Relaxed surfaces of Pd2NiIn (Fm-3m)

Miller indices refer to the conventional cell with roughly a = 6.2 Å. A slab's termination, or an adsorbate's site, needn't be the most stable one. Unless it was free, the lattice is the bulk crystal's, which may come from another functional.

A (110) slab (7 In, 7 Ni and 14 Pd atoms), relaxed in PBEsol:
28
Lattice="4.3659 0 0 0 6.1743 0 0 0 27.4378" pbc="T T F"
In 0 3.087 6.997
Ni 0 0 7.278
Pd 2.183 1.494 7.254
Pd 2.183 4.681 7.254
Pd 0 1.587 9.315
Ni 2.183 3.087 9.329
Pd 0 4.587 9.315
In 2.183 0 9.424
Ni 0 0 11.513
In 0 3.087 11.529
Pd 2.183 1.563 11.557
Pd 2.183 4.611 11.557
In 2.183 0 13.719
Pd 0 1.541 13.719
Ni 2.183 3.087 13.719
Pd 0 4.633 13.719
Ni 0 0 15.925
Pd 2.183 1.563 15.881
In 0 3.087 15.909
Pd 2.183 4.611 15.881
In 2.183 0 18.014
Pd 0 1.587 18.123
Ni 2.183 3.087 18.109
Pd 0 4.587 18.123
Ni 0 0 20.159
Pd 2.183 1.494 20.183
Pd 2.183 4.681 20.183
In 0 3.087 20.441

A (331) slab (16 In, 16 Ni and 32 Pd atoms), relaxed in PBEsol with the first 22 atoms held:
64
Lattice="8.7318 0 0 2.183 9.5153 0 0 0 25.6719" pbc="T T F"
Pd 2.183 2.504 11.065
Pd 6.549 2.504 11.065
Ni 4.366 1.002 11.419
Ni 8.732 1.002 11.419
Pd 4.366 9.014 11.774
Pd 8.732 9.014 11.774
In 2.183 7.512 12.128
In 6.549 7.512 12.128
Pd 4.366 6.01 12.482
Pd 8.732 6.01 12.482
Ni 2.183 4.507 12.836
Ni 6.549 4.507 12.836
Pd 4.366 3.005 13.19
Pd 8.732 3.005 13.19
In 2.183 1.502 13.544
In 6.549 1.502 13.544
Pd 0 0 13.898
Pd 4.366 0 13.898
Ni 4.366 8.013 14.252
Ni 8.732 8.013 14.252
Pd 2.183 6.51 14.607
Pd 6.549 6.51 14.607
Ni 2.184 9.427 7.49
In 2.188 6.27 7.694
In 6.547 6.45 7.819
Pd 4.269 7.864 7.76
Pd 8.833 7.864 7.762
Pd 4.4 4.926 8.315
Pd 8.702 4.944 8.31
Ni 6.552 3.541 8.685
Ni 2.184 3.566 8.673
Pd 8.74 2.158 8.778
Pd 4.362 2.122 9.008
In 2.155 0.609 9.144
In 6.58 0.614 9.142
Pd 6.551 8.583 9.608
Pd 2.186 8.434 9.705
Ni 4.406 6.981 10.059
Ni 8.694 6.99 10.062
Pd 2.17 5.54 10.351
Pd 6.562 5.511 10.379
In 8.741 3.986 10.744
In 4.356 4.037 10.772
In 4.376 4.978 14.9
In 8.723 5.028 14.928
Pd 2.17 3.503 15.293
Pd 6.562 3.474 15.321
Ni 4.325 2.033 15.613
Ni 8.77 2.024 15.61
Pd 6.546 0.581 15.967
Pd 2.181 0.432 16.064
In 2.152 8.4 16.53
In 6.577 8.405 16.528
Pd 4.37 6.893 16.664
Pd 8.724 6.857 16.894
Ni 6.548 5.449 16.999
Ni 2.18 5.473 16.987
Pd 4.332 4.089 17.357
Pd 8.762 4.07 17.362
Pd 4.463 1.151 17.912
Pd 8.631 1.151 17.91
In 2.185 2.564 17.853
In 6.544 2.745 17.978
Ni 8.731 9.103 18.182

A (211) slab (9 In, 9 Ni and 18 Pd atoms), relaxed in PBEsol:
36
Lattice="4.3659 0 0 0 10.6943 0 0 0 24.4227" pbc="T T F"
In 2.183 8.747 7.305
Pd 2.183 0.674 7.381
Pd 2.183 6.076 7.434
Ni 2.183 3.315 7.523
Pd 0 2.096 8.039
In 0 4.772 8.159
Pd 0 7.589 8.425
Ni 0 10.252 8.357
In 2.183 1.881 9.726
Ni 2.183 7.156 9.745
Pd 2.183 4.554 9.766
Pd 2.183 9.872 9.781
Ni 0 3.506 10.942
Pd 0 6.128 10.869
In 0 8.823 10.884
Pd 0 0.845 10.978
Ni 2.183 0 12.211
Pd 2.183 2.659 12.226
In 2.183 5.347 12.211
Pd 2.183 8.036 12.197
Pd 0 9.849 13.445
In 0 1.871 13.538
Ni 0 7.188 13.481
Pd 0 4.566 13.554
Pd 2.183 0.822 14.642
Ni 2.183 3.539 14.678
Pd 2.183 6.14 14.657
In 2.183 8.813 14.697
Pd 0 3.105 15.998
Ni 0 0.442 16.065
In 0 5.923 16.264
Pd 0 8.599 16.383
Ni 2.183 7.38 16.9
Pd 2.183 4.619 16.989
Pd 2.183 10.02 17.041
In 2.183 1.947 17.118

A (111) slab (8 In, 8 Ni and 16 Pd atoms), relaxed in PBEsol with the first 14 atoms held:
32
Lattice="4.3659 0 0 0 7.562 0 0 0 28.599" pbc="T T F"
Ni 0 2.521 11.626
Ni 2.183 6.302 11.626
Pd 2.183 1.26 12.517
Pd 0 5.041 12.517
In 0 0 13.408
In 2.183 3.781 13.408
Pd 0 2.521 14.3
Pd 2.183 6.302 14.3
Ni 2.183 1.26 15.191
Ni 0 5.041 15.191
Pd 0 0 16.082
Pd 2.183 3.781 16.082
In 0 2.521 16.973
In 2.183 6.302 16.973
Pd 0 4.844 7.42
Ni 2.183 3.674 8.229
Ni 0 7.383 8.329
Pd 2.183 6.149 8.573
Pd 0 2.508 8.947
In 2.183 1.105 9.54
In 0 5.104 9.943
Pd 0 0.11 10.816
Pd 2.183 3.653 10.762
Pd 2.183 1.243 17.854
Pd 0 5.063 17.892
Ni 2.183 3.775 18.67
Ni 0 0.017 18.877
Pd 2.183 6.276 19.622
Pd 0 2.577 19.652
In 2.183 1.177 20.525
In 0 5.197 20.652
Pd 2.183 3.764 21.116
